Relaxed structures from a DFT study of the reaction O-H* + AlCl3 → O-AlCl2* + HCl (first ligand exchange) on hydroxylated wurtzite ZnO(0001), with 5.6 bridging OH per nm²

They can include metastable forms and reference structures, such as a clean host or a free molecule. Learned potentials proposed many of the starting structures, and made any amorphous part.

A slab (AlCl3H12O54Zn48), relaxed in r2SCAN+rVV10 with the first 54 atoms held:
118
Lattice="11.174 0 0 -5.587 9.677 0 0 0 27.5" pbc="T T F"
H 0.863 1.576 6
H 6.45 1.576 6
H 0.863 4.802 6
H 6.45 4.801 6
H 0.863 8.027 6
H 6.45 8.027 6
O 0.86 1.577 6.964
O 6.447 1.577 6.964
O 3.672 3.197 6.997
O 9.259 3.197 6.997
O 0.86 4.803 6.964
O 6.447 4.803 6.964
O -1.915 6.423 6.997
O 3.672 6.423 6.997
O 0.86 8.028 6.964
O 6.447 8.029 6.964
O -1.915 9.648 6.997
O 3.672 9.649 6.997
Zn 4.475 1.585 7.592
Zn 10.062 1.585 7.592
Zn 1.898 3.19 7.625
Zn 7.486 3.19 7.625
Zn -1.112 4.81 7.592
Zn 4.475 4.81 7.592
Zn -3.689 6.416 7.625
Zn 1.899 6.416 7.625
Zn -1.112 8.036 7.592
Zn 4.475 8.036 7.592
Zn -3.689 9.642 7.625
Zn 1.898 9.642 7.625
O 4.606 1.587 9.586
O 10.193 1.587 9.586
O 1.751 3.179 9.559
O 7.339 3.179 9.559
O -0.981 4.812 9.586
O 4.606 4.812 9.586
O 1.752 6.405 9.559
O 7.339 6.405 9.559
O -0.981 8.038 9.586
O 4.606 8.038 9.586
O -3.836 9.63 9.559
O 1.751 9.63 9.559
Zn 3.638 3.2 10.166
Zn 9.225 3.2 10.166
Zn -1.949 6.425 10.166
Zn 3.638 6.425 10.166
Zn -1.949 9.651 10.166
Zn 3.638 9.651 10.166
Zn 0.864 1.565 10.272
Zn 6.451 1.565 10.272
Zn 0.864 4.791 10.272
Zn 6.451 4.79 10.272
Zn 0.864 8.016 10.272
Zn 6.451 8.016 10.272
O 3.615 3.14 12.143
O 9.213 3.254 12.146
O -1.99 6.425 12.135
O 3.606 6.391 12.121
O -2.001 9.63 12.13
O 3.592 9.663 12.131
O 0.868 1.575 12.209
O 0.869 4.771 12.242
O 6.454 4.802 12.209
O 0.932 8.035 12.228
O 6.427 8.026 12.206
O 6.455 1.598 12.258
Zn 10.141 1.605 12.697
Zn 4.552 4.777 12.711
Zn -0.998 8.032 12.662
Zn 4.527 8.026 12.714
Zn 4.545 1.531 12.785
Zn -1.019 4.858 12.813
Zn 1.803 3.154 12.928
Zn 7.399 3.229 12.907
Zn 1.804 6.378 12.906
Zn 7.347 6.424 12.892
Zn -3.834 9.63 12.898
Zn 1.801 9.671 12.936
O 10.084 1.643 14.618
O 4.52 4.713 14.636
O -0.889 8.039 14.581
O 4.414 8.014 14.635
O 4.534 1.382 14.759
O -1.009 4.999 14.79
O 7.305 6.44 14.848
O 1.855 3.075 14.916
O 7.45 3.301 14.905
O 1.816 6.32 14.892
O -3.886 9.61 14.854
O 7.384 0.069 14.988
Zn -1.998 6.596 15.332
Zn 0.904 8.01 15.331
Zn -2.018 9.453 15.336
Zn 9.323 0.006 15.37
Zn 6.367 1.721 15.417
Zn 3.75 3.088 15.375
Zn -1.824 3.291 15.354
Zn 3.725 6.342 15.386
Zn 0.828 4.672 15.537
Zn 0.668 1.544 15.566
Zn 6.275 4.842 15.559
Zn 6.204 8.022 15.553
O 5.387 3.075 16.675
O -0.26 3.213 16.672
O 5.35 6.391 16.676
O 5.332 9.667 16.672
O -2.105 8.021 16.85
O 0.44 7.713 17.252
H -0.552 7.826 17.314
H 5.306 3.016 17.632
H -0.282 3.297 17.629
H 5.119 6.429 17.61
H -2.758 8.011 17.557
H 5.12 9.624 17.609
Cl 2.209 5.081 17.767
Al 1.426 7.024 18.504
Cl 3.171 8.261 18.674
Cl 0.333 6.685 20.273

A slab (AlCl3H12O54Zn48), relaxed in r2SCAN+rVV10 with the first 54 atoms held:
118
Lattice="11.174 0 0 -5.587 9.677 0 0 0 27.5" pbc="T T F"
H 0.863 1.576 6
H 6.45 1.576 6
H 0.863 4.802 6
H 6.45 4.801 6
H 0.863 8.027 6
H 6.45 8.027 6
O 0.86 1.577 6.964
O 6.447 1.577 6.964
O 3.672 3.197 6.997
O 9.259 3.197 6.997
O 0.86 4.803 6.964
O 6.447 4.803 6.964
O -1.915 6.423 6.997
O 3.672 6.423 6.997
O 0.86 8.028 6.964
O 6.447 8.029 6.964
O -1.915 9.648 6.997
O 3.672 9.649 6.997
Zn 4.475 1.585 7.592
Zn 10.062 1.585 7.592
Zn 1.898 3.19 7.625
Zn 7.486 3.19 7.625
Zn -1.112 4.81 7.592
Zn 4.475 4.81 7.592
Zn -3.689 6.416 7.625
Zn 1.899 6.416 7.625
Zn -1.112 8.036 7.592
Zn 4.475 8.036 7.592
Zn -3.689 9.642 7.625
Zn 1.898 9.642 7.625
O 4.606 1.587 9.586
O 10.193 1.587 9.586
O 1.751 3.179 9.559
O 7.339 3.179 9.559
O -0.981 4.812 9.586
O 4.606 4.812 9.586
O 1.752 6.405 9.559
O 7.339 6.405 9.559
O -0.981 8.038 9.586
O 4.606 8.038 9.586
O -3.836 9.63 9.559
O 1.751 9.63 9.559
Zn 3.638 3.2 10.166
Zn 9.225 3.2 10.166
Zn -1.949 6.425 10.166
Zn 3.638 6.425 10.166
Zn -1.949 9.651 10.166
Zn 3.638 9.651 10.166
Zn 0.864 1.565 10.272
Zn 6.451 1.565 10.272
Zn 0.864 4.791 10.272
Zn 6.451 4.79 10.272
Zn 0.864 8.016 10.272
Zn 6.451 8.016 10.272
O 3.61 3.164 12.131
O 9.208 3.222 12.137
O 3.6 6.406 12.125
O -2.002 9.64 12.119
O 3.577 9.65 12.132
O 0.864 1.57 12.215
O 6.48 1.595 12.242
O 0.9 4.772 12.229
O 6.45 4.799 12.213
O -1.986 6.427 12.161
O 0.902 8.034 12.244
O 6.425 8.031 12.209
Zn 4.56 1.554 12.728
Zn 10.137 1.576 12.715
Zn -0.993 4.813 12.731
Zn 4.543 4.791 12.72
Zn 4.524 8.034 12.732
Zn -1.012 8.067 12.7
Zn 1.806 3.146 12.932
Zn 7.398 3.223 12.917
Zn 1.801 6.388 12.923
Zn 7.319 6.425 12.881
Zn -3.819 9.631 12.914
Zn 1.793 9.664 12.961
O 10.07 1.59 14.637
O 4.517 4.752 14.645
O 4.573 1.461 14.66
O -0.952 4.906 14.704
O 4.433 8.022 14.654
O -0.996 8.074 14.654
O 1.861 3.064 14.921
O 7.458 3.308 14.91
O 1.796 6.34 14.91
O 7.332 6.441 14.872
O -3.854 9.595 14.859
O 7.345 0.036 15.006
Zn -1.956 6.486 15.025
Zn 6.361 1.716 15.428
Zn 3.765 3.104 15.356
Zn -1.821 3.251 15.354
Zn 3.711 6.368 15.41
Zn 0.826 7.999 15.398
Zn -1.998 9.618 15.435
Zn 3.708 9.65 15.437
Zn 0.676 1.529 15.561
Zn 0.849 4.664 15.555
Zn 6.267 4.833 15.59
Zn 6.219 8.036 15.572
O 10.979 0.002 16.687
O 5.393 3.085 16.664
O -0.27 3.219 16.668
O 5.365 6.394 16.68
O 0.123 7.477 17.2
O -1.474 9.379 17.268
H -0.59 8.234 17.362
H 5.28 2.939 17.608
H -0.31 3.285 17.626
H 5.18 6.415 17.623
H 5.233 9.657 17.635
Cl 2.166 5.115 17.802
H -2.125 9.467 17.967
Cl 2.939 8.471 18.125
Al 1.303 7.07 18.399
Cl 0.6 6.957 20.377

A slab (AlCl3H12O54Zn48), relaxed in r2SCAN+rVV10 with the first 54 atoms held:
118
Lattice="11.174 0 0 -5.587 9.677 0 0 0 27.5" pbc="T T F"
H 0.863 1.576 6
H 6.45 1.576 6
H 0.863 4.802 6
H 6.45 4.801 6
H 0.863 8.027 6
H 6.45 8.027 6
O 0.86 1.577 6.964
O 6.447 1.577 6.964
O 3.672 3.197 6.997
O 9.259 3.197 6.997
O 0.86 4.803 6.964
O 6.447 4.803 6.964
O -1.915 6.423 6.997
O 3.672 6.423 6.997
O 0.86 8.028 6.964
O 6.447 8.029 6.964
O -1.915 9.648 6.997
O 3.672 9.649 6.997
Zn 4.475 1.585 7.592
Zn 10.062 1.585 7.592
Zn 1.898 3.19 7.625
Zn 7.486 3.19 7.625
Zn -1.112 4.81 7.592
Zn 4.475 4.81 7.592
Zn -3.689 6.416 7.625
Zn 1.899 6.416 7.625
Zn -1.112 8.036 7.592
Zn 4.475 8.036 7.592
Zn -3.689 9.642 7.625
Zn 1.898 9.642 7.625
O 4.606 1.587 9.586
O 10.193 1.587 9.586
O 1.751 3.179 9.559
O 7.339 3.179 9.559
O -0.981 4.812 9.586
O 4.606 4.812 9.586
O 1.752 6.405 9.559
O 7.339 6.405 9.559
O -0.981 8.038 9.586
O 4.606 8.038 9.586
O -3.836 9.63 9.559
O 1.751 9.63 9.559
Zn 3.638 3.2 10.166
Zn 9.225 3.2 10.166
Zn -1.949 6.425 10.166
Zn 3.638 6.425 10.166
Zn -1.949 9.651 10.166
Zn 3.638 9.651 10.166
Zn 0.864 1.565 10.272
Zn 6.451 1.565 10.272
Zn 0.864 4.791 10.272
Zn 6.451 4.79 10.272
Zn 0.864 8.016 10.272
Zn 6.451 8.016 10.272
O 3.577 3.178 12.127
O 9.178 3.2 12.133
O 3.598 6.418 12.114
O -1.992 9.616 12.142
O 3.592 9.65 12.115
O 0.898 1.559 12.225
O 6.465 1.604 12.219
O 0.896 4.794 12.249
O 6.439 4.785 12.218
O -1.986 6.401 12.174
O 0.882 8.061 12.227
O 6.464 8.052 12.215
Zn 4.554 1.572 12.693
Zn 10.155 1.579 12.678
Zn -1.008 4.769 12.729
Zn 4.529 4.794 12.713
Zn -1.011 8.034 12.73
Zn 4.55 8.036 12.69
Zn 7.383 0.009 12.924
Zn 1.8 6.447 12.902
Zn 7.304 6.414 12.873
Zn 1.791 3.153 12.961
Zn 7.372 3.2 12.965
Zn -3.796 9.637 12.985
O 4.521 1.539 14.612
O 10.148 1.578 14.589
O 4.443 4.789 14.63
O 4.522 8.028 14.604
O -0.98 4.772 14.714
O -0.983 7.936 14.707
O 7.425 0.089 14.908
O 7.399 3.246 14.946
O 7.309 6.409 14.868
O 1.798 6.521 14.886
O 1.775 3.127 14.988
Zn -1.986 6.352 14.993
O -3.759 9.609 14.981
Zn 3.737 9.649 15.319
Zn 3.707 3.146 15.373
Zn 9.287 3.142 15.401
Zn 0.887 4.853 15.372
Zn 3.717 6.44 15.387
Zn -1.855 9.599 15.37
Zn 0.822 8.179 15.536
Zn 0.653 1.542 15.624
Zn 6.264 1.624 15.581
Zn 6.209 4.796 15.587
Zn 6.252 8.021 15.59
O 5.318 3.146 16.669
O 5.344 6.393 16.677
O -0.284 9.613 16.673
O 5.297 9.603 16.695
O -0.63 2.892 16.945
O 0.461 5.176 17.297
H -0.028 4.301 17.409
H 5.135 3.19 17.613
H 5.12 6.303 17.61
H -0.316 9.526 17.63
H 5.162 9.507 17.642
H -0.948 2.356 17.678
Cl 2.213 7.76 17.746
Al 1.485 5.823 18.543
Cl 3.24 4.593 18.722
Cl 0.481 6.161 20.362

A slab (AlCl3H12O54Zn48), relaxed in r2SCAN+rVV10 with the first 54 atoms held:
118
Lattice="11.174 0 0 -5.587 9.677 0 0 0 27.5" pbc="T T F"
H 0.863 1.576 6
H 6.45 1.576 6
H 0.863 4.802 6
H 6.45 4.802 6
H 0.863 8.027 6
H 6.45 8.027 6
O 0.86 1.577 6.964
O 6.447 1.577 6.964
O 3.672 3.197 6.997
O 9.259 3.197 6.997
O 0.86 4.803 6.964
O 6.447 4.803 6.964
O -1.915 6.423 6.997
O 3.672 6.423 6.997
O 0.86 8.028 6.964
O 6.447 8.029 6.964
O -1.915 9.648 6.997
O 3.672 9.648 6.997
Zn 4.475 1.585 7.592
Zn 10.062 1.585 7.592
Zn 1.898 3.19 7.626
Zn 7.486 3.19 7.626
Zn -1.112 4.81 7.592
Zn 4.475 4.81 7.592
Zn -3.688 6.416 7.626
Zn 1.898 6.416 7.626
Zn -1.112 8.036 7.592
Zn 4.475 8.036 7.592
Zn -3.688 9.642 7.626
Zn 1.898 9.642 7.626
O 4.606 1.587 9.586
O 10.193 1.587 9.586
O 1.752 3.179 9.559
O 7.339 3.179 9.559
O -0.981 4.812 9.586
O 4.606 4.812 9.586
O 1.752 6.405 9.559
O 7.339 6.405 9.559
O -0.981 8.038 9.586
O 4.606 8.038 9.586
O -3.836 9.63 9.559
O 1.752 9.63 9.559
Zn 3.638 3.2 10.166
Zn 9.225 3.2 10.166
Zn -1.949 6.425 10.166
Zn 3.638 6.425 10.166
Zn -1.949 9.651 10.166
Zn 3.638 9.651 10.166
Zn 0.864 1.565 10.272
Zn 6.451 1.565 10.272
Zn 0.864 4.791 10.272
Zn 6.451 4.79 10.272
Zn 0.864 8.016 10.272
Zn 6.451 8.016 10.272
O 3.618 3.168 12.119
O 9.2 3.219 12.12
O -1.999 6.447 12.146
O 3.578 6.416 12.139
O -2.002 9.611 12.144
O 3.588 9.636 12.13
O 0.875 1.565 12.208
O 6.493 1.601 12.227
O 0.905 4.784 12.236
O 6.46 4.818 12.211
O 6.434 8.022 12.207
O 0.874 8.025 12.268
Zn 4.57 1.548 12.669
Zn 10.139 1.582 12.676
Zn -1.019 4.835 12.677
Zn 4.554 4.802 12.692
Zn -1.034 8.03 12.798
Zn 4.55 8.025 12.752
Zn 1.813 3.144 12.906
Zn 7.394 3.238 12.91
Zn 7.339 6.435 12.942
Zn -3.842 9.618 12.931
Zn 1.791 9.66 12.929
Zn 1.786 6.4 12.954
O 4.612 1.472 14.599
O 10.091 1.613 14.592
O 4.514 4.753 14.613
O -0.986 4.892 14.612
O 4.481 8.015 14.674
O -1.012 8.023 14.784
O 1.884 3.073 14.893
O 7.458 3.317 14.899
O 7.319 6.443 14.906
O -3.881 9.617 14.891
O 7.367 0.054 14.958
O 1.761 6.349 15.018
Zn 3.785 3.097 15.313
Zn -1.815 3.257 15.305
Zn -1.984 6.403 15.316
Zn -1.992 9.651 15.284
Zn 3.71 9.668 15.342
Zn 6.382 1.726 15.408
Zn 0.787 4.641 15.412
Zn 3.711 6.37 15.356
Zn 0.832 8.051 15.48
Zn 0.657 1.525 15.56
Zn 6.259 4.85 15.589
Zn 6.258 8.025 15.774
O 5.389 3.072 16.638
O -0.185 3.222 16.616
O 10.792 0.038 16.697
O 5.221 6.314 16.703
O 3.887 0.211 17.269
O 0.435 8.443 17.391
H 3.004 0.435 17.592
H 5.27 2.874 17.572
H -0.295 3.361 17.561
Cl -1.251 6.062 17.553
H 10.773 0.009 17.657
H 5.233 6.329 17.664
H 1.086 8.138 18.029
Cl -3.674 8.019 18.104
Al -1.264 8.339 18.1
Cl -0.881 8.489 20.186

A slab (H12O54Zn48), relaxed in r2SCAN+rVV10 with the first 54 atoms held:
114
Lattice="11.174 0 0 -5.587 9.677 0 0 0 27.5" pbc="T T F"
H 0.863 1.576 6
H 6.45 1.576 6
H 0.863 4.802 6
H 6.45 4.802 6
H 0.863 8.027 6
H 6.45 8.027 6
O 0.86 1.577 6.964
O 6.447 1.577 6.964
O 3.672 3.197 6.997
O 9.259 3.197 6.997
O 0.86 4.803 6.964
O 6.447 4.803 6.964
O -1.915 6.423 6.997
O 3.672 6.423 6.997
O 0.86 8.028 6.964
O 6.447 8.029 6.964
O -1.915 9.648 6.997
O 3.672 9.648 6.997
Zn 4.475 1.585 7.592
Zn 10.062 1.585 7.592
Zn 1.898 3.19 7.626
Zn 7.486 3.19 7.626
Zn -1.112 4.81 7.592
Zn 4.475 4.81 7.592
Zn -3.688 6.416 7.626
Zn 1.898 6.416 7.626
Zn -1.112 8.036 7.592
Zn 4.475 8.036 7.592
Zn -3.688 9.642 7.626
Zn 1.898 9.642 7.626
O 4.606 1.587 9.586
O 10.193 1.587 9.586
O 1.752 3.179 9.559
O 7.339 3.179 9.559
O -0.981 4.812 9.586
O 4.606 4.812 9.586
O 1.752 6.405 9.559
O 7.339 6.405 9.559
O -0.981 8.038 9.586
O 4.606 8.038 9.586
O -3.836 9.63 9.559
O 1.752 9.63 9.559
Zn 3.638 3.2 10.166
Zn 9.225 3.2 10.166
Zn -1.949 6.425 10.166
Zn 3.638 6.425 10.166
Zn -1.949 9.651 10.166
Zn 3.638 9.651 10.166
Zn 0.864 1.565 10.272
Zn 6.451 1.565 10.272
Zn 0.864 4.791 10.272
Zn 6.451 4.79 10.272
Zn 0.864 8.016 10.272
Zn 6.451 8.016 10.272
O 3.622 3.175 12.111
O 9.23 3.214 12.131
O 3.596 6.38 12.142
O -1.998 6.46 12.141
O -2.011 9.667 12.116
O 0.857 1.567 12.194
O 6.506 1.575 12.238
O 0.883 4.798 12.224
O 6.457 4.814 12.232
O 6.432 7.974 12.206
O 3.582 9.654 12.154
O 0.877 8.029 12.263
Zn 4.578 1.576 12.7
Zn -1.028 4.852 12.704
Zn 4.536 8.019 12.698
Zn -1.051 8.077 12.731
Zn 10.155 1.584 12.756
Zn 4.555 4.767 12.77
Zn 1.808 3.151 12.873
Zn 7.413 3.223 12.881
Zn 1.793 6.397 12.925
Zn -3.854 9.612 12.856
Zn 7.372 6.412 12.978
Zn 1.787 9.637 12.98
O 4.658 1.526 14.623
O -1.016 4.964 14.645
O 4.43 7.994 14.625
O 10.166 1.608 14.691
O 4.504 4.669 14.708
O -1.093 8.231 14.669
O 1.825 3.128 14.812
O -3.951 9.53 14.783
O 7.516 3.285 14.862
O 1.784 6.358 14.969
O 7.396 6.408 14.976
O 1.763 9.641 15.081
Zn 3.493 0.103 15.287
Zn -1.762 3.279 15.31
Zn 0.788 4.673 15.35
Zn 3.717 6.333 15.327
Zn 6.432 1.727 15.374
Zn -1.869 6.562 15.396
Zn 3.746 9.664 15.355
Zn 3.7 3.014 15.508
Zn 0.694 7.961 15.459
Zn 6.209 7.992 15.543
Zn 6.293 4.792 15.582
Zn 0.823 1.524 15.683
O 2.797 1.45 16.702
O 5.571 3.098 16.712
O -0.2 3.366 16.692
O 5.275 6.389 16.702
O 5.293 9.609 16.729
O -0.508 7.051 16.85
H -0.176 6.394 17.469
H 2.956 1.322 17.64
H -0.309 3.467 17.641
H 5.575 3.025 17.67
H 5.161 6.422 17.655
H 5.172 9.565 17.68

A slab (AlCl2H11O54Zn48), relaxed in r2SCAN+rVV10 with the first 54 atoms held:
116
Lattice="11.174 0 0 -5.587 9.677 0 0 0 27.5" pbc="T T F"
H 0.863 1.576 6
H 6.45 1.576 6
H 0.863 4.802 6
H 6.45 4.801 6
H 0.863 8.027 6
H 6.45 8.027 6
O 0.86 1.577 6.964
O 6.447 1.577 6.964
O 3.672 3.197 6.997
O 9.259 3.197 6.997
O 0.86 4.803 6.964
O 6.447 4.803 6.964
O -1.915 6.423 6.997
O 3.672 6.423 6.997
O 0.86 8.028 6.964
O 6.447 8.029 6.964
O -1.915 9.648 6.997
O 3.672 9.649 6.997
Zn 4.475 1.585 7.592
Zn 10.062 1.585 7.592
Zn 1.898 3.19 7.625
Zn 7.486 3.19 7.625
Zn -1.112 4.81 7.592
Zn 4.475 4.81 7.592
Zn -3.689 6.416 7.625
Zn 1.899 6.416 7.625
Zn -1.112 8.036 7.592
Zn 4.475 8.036 7.592
Zn -3.689 9.642 7.625
Zn 1.898 9.642 7.625
O 4.606 1.587 9.586
O 10.193 1.587 9.586
O 1.751 3.179 9.559
O 7.339 3.179 9.559
O -0.981 4.812 9.586
O 4.606 4.812 9.586
O 1.752 6.405 9.559
O 7.339 6.405 9.559
O -0.981 8.038 9.586
O 4.606 8.038 9.586
O -3.836 9.63 9.559
O 1.751 9.63 9.559
Zn 3.638 3.2 10.166
Zn 9.225 3.2 10.166
Zn -1.949 6.425 10.166
Zn 3.638 6.425 10.166
Zn -1.949 9.651 10.166
Zn 3.638 9.651 10.166
Zn 0.864 1.565 10.272
Zn 6.451 1.565 10.272
Zn 0.864 4.791 10.272
Zn 6.451 4.79 10.272
Zn 0.864 8.016 10.272
Zn 6.451 8.016 10.272
O 3.594 3.192 12.112
O 9.176 3.226 12.148
O -2.004 6.44 12.139
O 3.592 6.417 12.125
O -1.988 9.62 12.128
O 3.594 9.666 12.131
O 0.88 1.544 12.22
O 6.488 1.595 12.218
O 0.856 4.773 12.243
O 6.47 4.78 12.222
O 0.907 8.033 12.245
O 6.447 8.025 12.22
Zn 4.569 1.572 12.655
Zn 10.144 1.607 12.695
Zn -1.056 4.838 12.75
Zn 4.563 4.801 12.686
Zn -1.012 8.029 12.73
Zn 4.542 8.042 12.7
Zn 7.381 0.002 12.939
Zn 1.796 3.145 12.899
Zn 1.789 6.383 12.906
Zn 7.34 6.408 12.921
Zn -3.796 9.615 12.944
Zn 7.371 3.19 13.002
O 4.544 1.57 14.558
O 10.132 1.657 14.626
O 4.509 4.8 14.607
O 4.46 8.057 14.628
O -1.069 4.945 14.713
O -0.939 8.008 14.676
O 1.829 3.088 14.895
O 1.779 6.314 14.926
O 7.288 6.416 14.897
O -3.775 9.585 14.928
O 7.398 0.043 14.962
O 7.396 3.205 15
Zn 9.315 0.036 15.337
Zn 3.735 3.16 15.3
Zn 3.711 6.408 15.339
Zn -2.008 6.53 15.342
Zn -1.871 9.659 15.343
Zn -1.869 3.262 15.363
Zn 0.752 4.667 15.402
Zn 0.88 8.052 15.372
Zn 0.709 1.527 15.55
Zn 6.242 4.793 15.579
Zn 6.228 8.024 15.57
Zn 6.184 1.555 15.673
O 10.9 0.015 16.678
O 5.264 3.186 16.689
O -0.233 3.319 16.679
O 5.271 6.427 16.701
O 5.027 0.126 16.819
O -1.889 7.27 17.272
H 10.796 0.043 17.633
H 5.103 3.054 17.628
H -0.289 3.44 17.631
H 5.099 6.437 17.647
Cl 1.228 7.46 17.787
H -2.471 6.885 17.933
Al -0.742 8.508 17.91
Cl -1.298 8.847 19.932

A slab (AlCl2H11O54Zn48), relaxed in r2SCAN+rVV10 with the first 54 atoms held:
116
Lattice="11.174 0 0 -5.587 9.677 0 0 0 27.5" pbc="T T F"
H 0.863 1.576 6
H 6.45 1.576 6
H 0.863 4.802 6
H 6.45 4.801 6
H 0.863 8.027 6
H 6.45 8.027 6
O 0.86 1.577 6.964
O 6.447 1.577 6.964
O 3.672 3.197 6.997
O 9.259 3.197 6.997
O 0.86 4.803 6.964
O 6.447 4.803 6.964
O -1.915 6.423 6.997
O 3.672 6.423 6.997
O 0.86 8.028 6.964
O 6.447 8.029 6.964
O -1.915 9.648 6.997
O 3.672 9.649 6.997
Zn 4.475 1.585 7.592
Zn 10.062 1.585 7.592
Zn 1.898 3.19 7.625
Zn 7.486 3.19 7.625
Zn -1.112 4.81 7.592
Zn 4.475 4.81 7.592
Zn -3.689 6.416 7.625
Zn 1.899 6.416 7.625
Zn -1.112 8.036 7.592
Zn 4.475 8.036 7.592
Zn -3.689 9.642 7.625
Zn 1.898 9.642 7.625
O 4.606 1.587 9.586
O 10.193 1.587 9.586
O 1.751 3.179 9.559
O 7.339 3.179 9.559
O -0.981 4.812 9.586
O 4.606 4.812 9.586
O 1.752 6.405 9.559
O 7.339 6.405 9.559
O -0.981 8.038 9.586
O 4.606 8.038 9.586
O -3.836 9.63 9.559
O 1.751 9.63 9.559
Zn 3.638 3.2 10.166
Zn 9.225 3.2 10.166
Zn -1.949 6.425 10.166
Zn 3.638 6.425 10.166
Zn -1.949 9.651 10.166
Zn 3.638 9.651 10.166
Zn 0.864 1.565 10.272
Zn 6.451 1.565 10.272
Zn 0.864 4.791 10.272
Zn 6.451 4.79 10.272
Zn 0.864 8.016 10.272
Zn 6.451 8.016 10.272
O 3.597 3.183 12.121
O 9.184 3.216 12.143
O -1.979 6.423 12.109
O 3.601 6.399 12.14
O -2.029 9.651 12.106
O 0.849 1.581 12.221
O 6.498 1.579 12.245
O 0.886 4.778 12.236
O 6.474 4.82 12.236
O 0.912 8.016 12.236
O 6.44 8.031 12.211
O 3.571 9.639 12.15
Zn -1.027 8.049 12.644
Zn 4.562 1.563 12.655
Zn 10.122 1.581 12.715
Zn -1.024 4.83 12.725
Zn 4.558 4.785 12.712
Zn 4.546 8.027 12.732
Zn 1.799 3.155 12.94
Zn 7.381 3.216 12.934
Zn 1.795 6.383 12.935
Zn 7.398 6.458 12.914
Zn -3.84 9.64 12.925
Zn 1.774 9.63 12.988
O -1.024 8.121 14.542
O 4.579 1.51 14.568
O 10.038 1.6 14.649
O 4.565 4.705 14.653
O -1.035 4.899 14.664
O 4.494 7.997 14.663
O 1.845 3.103 14.93
O -3.723 6.519 14.88
O -3.877 9.655 14.891
O 7.388 3.289 14.986
O 1.814 6.307 14.96
O 1.73 9.629 15.069
Zn -1.85 3.268 15.343
Zn 3.731 6.343 15.35
Zn -1.981 9.647 15.255
Zn 6.318 1.663 15.448
Zn 3.751 3.086 15.375
Zn 6.368 4.967 15.399
Zn -1.822 6.537 15.417
Zn 3.693 9.624 15.375
Zn 0.747 4.698 15.486
Zn 0.707 7.915 15.476
Zn 0.643 1.552 15.58
Zn 6.283 8.044 15.657
O -0.237 3.269 16.672
O 5.313 6.279 16.659
O 5.269 9.644 16.706
O -0.412 6.939 16.832
O 5.073 2.549 16.863
O -1.218 9.612 17.115
H 4.585 0.84 17.41
H 5.352 3.142 17.567
H -0.318 3.376 17.625
H 5.347 6.308 17.619
H 5.217 9.633 17.666
Al -1.127 8.051 17.949
Cl -3.263 7.485 18.042
Cl -0.219 8.251 19.852

A slab (AlCl2H11O54Zn48), relaxed in r2SCAN+rVV10 with the first 54 atoms held:
116
Lattice="11.174 0 0 -5.587 9.677 0 0 0 27.5" pbc="T T F"
H 0.863 1.576 6
H 6.45 1.576 6
H 0.863 4.802 6
H 6.45 4.801 6
H 0.863 8.027 6
H 6.45 8.027 6
O 0.86 1.577 6.964
O 6.447 1.577 6.964
O 3.672 3.197 6.997
O 9.259 3.197 6.997
O 0.86 4.803 6.964
O 6.447 4.803 6.964
O -1.915 6.423 6.997
O 3.672 6.423 6.997
O 0.86 8.028 6.964
O 6.447 8.029 6.964
O -1.915 9.648 6.997
O 3.672 9.649 6.997
Zn 4.475 1.585 7.592
Zn 10.062 1.585 7.592
Zn 1.898 3.19 7.625
Zn 7.486 3.19 7.625
Zn -1.112 4.81 7.592
Zn 4.475 4.81 7.592
Zn -3.689 6.416 7.625
Zn 1.899 6.416 7.625
Zn -1.112 8.036 7.592
Zn 4.475 8.036 7.592
Zn -3.689 9.642 7.625
Zn 1.898 9.642 7.625
O 4.606 1.587 9.586
O 10.193 1.587 9.586
O 1.751 3.179 9.559
O 7.339 3.179 9.559
O -0.981 4.812 9.586
O 4.606 4.812 9.586
O 1.752 6.405 9.559
O 7.339 6.405 9.559
O -0.981 8.038 9.586
O 4.606 8.038 9.586
O -3.836 9.63 9.559
O 1.751 9.63 9.559
Zn 3.638 3.2 10.166
Zn 9.225 3.2 10.166
Zn -1.949 6.425 10.166
Zn 3.638 6.425 10.166
Zn -1.949 9.651 10.166
Zn 3.638 9.651 10.166
Zn 0.864 1.565 10.272
Zn 6.451 1.565 10.272
Zn 0.864 4.791 10.272
Zn 6.451 4.79 10.272
Zn 0.864 8.016 10.272
Zn 6.451 8.016 10.272
O 3.598 3.169 12.142
O 9.184 3.202 12.121
O -2.029 6.411 12.106
O -1.98 9.639 12.109
O 3.601 9.663 12.14
O 0.887 1.555 12.237
O 6.472 1.598 12.236
O 0.912 4.796 12.245
O 6.436 4.794 12.22
O 3.571 6.424 12.15
O 0.912 8.036 12.236
O 6.44 8.021 12.211
Zn -1.027 8.013 12.645
Zn 4.562 1.555 12.727
Zn 10.146 1.601 12.712
Zn -1.025 4.823 12.656
Zn 4.535 4.804 12.715
Zn 4.546 8.036 12.732
Zn 1.795 3.16 12.935
Zn 7.386 3.22 12.94
Zn 7.334 6.412 12.924
Zn -3.776 9.594 12.914
Zn 1.795 9.67 12.935
Zn 1.774 6.423 12.988
O -1.024 7.937 14.542
O 4.45 4.782 14.649
O -1.006 4.872 14.569
O 4.553 1.482 14.665
O 10.152 1.676 14.653
O 4.494 8.062 14.662
O 7.433 3.277 14.93
O 7.297 6.401 14.89
O -3.722 9.537 14.881
O 7.401 0.072 14.96
O 1.802 3.09 14.985
O 1.73 6.428 15.068
Zn 3.737 3.114 15.344
Zn -1.981 6.411 15.255
Zn 9.318 0.038 15.35
Zn 0.781 1.412 15.399
Zn -1.834 3.296 15.375
Zn 0.733 4.717 15.447
Zn 3.694 6.435 15.373
Zn -1.821 9.52 15.419
Zn 6.335 1.683 15.485
Zn 0.706 8.142 15.477
Zn 6.23 4.829 15.58
Zn 6.283 8.013 15.657
O 10.9 0.1 16.659
O 5.351 3.114 16.671
O 5.27 6.414 16.705
O -0.411 9.115 16.834
O -0.51 3.833 16.862
O -1.228 6.444 17.117
H -1.004 5.539 17.406
H 10.935 0.07 17.619
H 5.271 3.01 17.624
H -0.235 3.25 17.576
H 5.216 6.424 17.665
Al -1.129 8.005 17.95
Cl -3.262 8.581 18.043
Cl -0.219 7.799 19.852
